Cs2SeCl2Br4 (I4/mmm)

Cs2SeCl2Br4 was derived from K2SeCl2Br4 (I4/m; itself a constructed crystal) by replacing K by Cs.

We optimised the atoms and lattice with plane-wave HSE06 in VASP, keeping the symmetry. For comparison we relaxed it with r2SCAN (VASP) and the machine-learned potential MACE-MPA-0+D3(BJ).

Computing times, on virtual CPUs of a shared Intel Xeon server
Method | k-points | One run
HSE06 (VASP) | 2×2×2 | 5.9 min on 2 CPUs
r2SCAN (VASP) | 5×5×5 | 5.7 min on 1 CPU
r2SCAN+D4 (VASP) | 5×5×5 | 4 min on 4 CPUs
r2SCAN0 (VASP) | 2×2×2 | 98 s on 8 CPUs
MACE-MPA-0+D3(BJ) | n/a | under 1 s on 1 CPU
One run is the wall time to compute the 9-atom cell from scratch, at fixed geometry with those k-points, plus any analysis of its bands, orbitals and charges, which differs between methods. Semilocal runs correct the energies, forces and stresses of HSE06 (VASP) and r2SCAN0 (VASP) for a coarse k-mesh, and a single run's time leaves them out.

The formation energy's elemental references include the Br2 molecule. The HSE06 k-mesh is coarse, which can put its gap about 0.05 eV off.

The crystal is tetragonal (I4/mmm). Its primitive cell in JSON:
{"lattice_angstrom": [[-3.8243, 3.8243, 5.5047], [3.8243, -3.8243, 5.5047], [3.8243, 3.8243, -5.5047]], "species": ["Cl", "Cl", "Cs", "Cs", "Se", "Br", "Br", "Br", "Br"], "fractional": [[0.2183, 0.2183, 0.0], [0.7817, 0.7817, 0.0], [0.75, 0.25, 0.5], [0.25, 0.75, 0.5], [0.0, 0.0, 0.0], [0.2375, 0.2375, 0.475], [0.7625, 0.7625, 0.525], [0.2375, 0.7625, 0.0], [0.7625, 0.2375, 0.0]]}

At 0 K, MACE-MPA-0+D3(BJ) finds no imaginary vibration in a supercell of 72 atoms.

Property | Method and value
Band gap (eV) | HSE06 gives 2.90, r2SCAN gives 2.13
Formation energy (eV/atom) | HSE06 gives −1.092, r2SCAN gives −1.262, MACE-MPA-0+D3(BJ) gives −1.336
Volume per atom (Å³) | HSE06 gives 35.78, r2SCAN gives 34.27, MACE-MPA-0+D3(BJ) gives 33.68
Bulk modulus (GPa) | MACE-MPA-0+D3(BJ) gives 13

In HSE06 the gap is indirect; the conduction edge is mainly Se p and Br p.